Relaxed structures: Bi4SnTe4

In Bi4SnTe4, every Te atom was replaced by S or Se. Each began in the structure of Bi4SnTe4, and the atoms and the lattice relaxed within its symmetry.

Bi4SnS4 (C2/m), unstable to distortion according to a learned potential, relaxed in PBEsol (VASP):
{"group": "C2/m", "cell": {"a": 14.073, "b": 4.137, "c": 10.623, "beta": 121.61}, "sites": [["Bi", "4i", 0.1012, 0.5, 0.8984], ["Bi", "4i", 0.2088, 0, 0.3044], ["S", "4i", 0.1161, 0.5, 0.3734], ["S", "4i", 0.2151, 0, 0.8209], ["Sn", "2a", 0, 0, 0]]}

Bi4SnSe4 (C2/m), unstable to distortion according to a learned potential, relaxed in PBEsol (VASP):
{"group": "C2/m", "cell": {"a": 14.313, "b": 4.239, "c": 10.658, "beta": 120.3}, "sites": [["Bi", "4i", 0.1029, 0.5, 0.9044], ["Bi", "4i", 0.1981, 0, 0.3043], ["Se", "4i", 0.1043, 0.5, 0.3854], ["Se", "4i", 0.2114, 0, 0.81], ["Sn", "2a", 0, 0, 0]]}

Bi4SnSe4 (C2/m), held on the lattice of Bi4SnTe4, relaxed in r2SCAN (VASP):
{"group": "C2/m", "cell": {"a": 14.985, "b": 4.463, "c": 11.063, "beta": 119.7}, "sites": [["Bi", "4i", 0.1048, 0.5, 0.9154], ["Bi", "4i", 0.1959, 0, 0.3001], ["Se", "4i", 0.1171, 0.5, 0.3808], ["Se", "4i", 0.2195, 0, 0.8271], ["Sn", "2a", 0, 0, 0]]}

Bi4SnSe4 (C2/m), held on the lattice of Bi4SnTe4, relaxed in PBEsol (VASP):
{"group": "C2/m", "cell": {"a": 14.689, "b": 4.423, "c": 10.806, "beta": 119.37}, "sites": [["Bi", "4i", 0.1022, 0.5, 0.9072], ["Bi", "4i", 0.1992, 0, 0.301], ["Se", "4i", 0.1148, 0.5, 0.3812], ["Se", "4i", 0.2186, 0, 0.8251], ["Sn", "2a", 0, 0, 0]]}
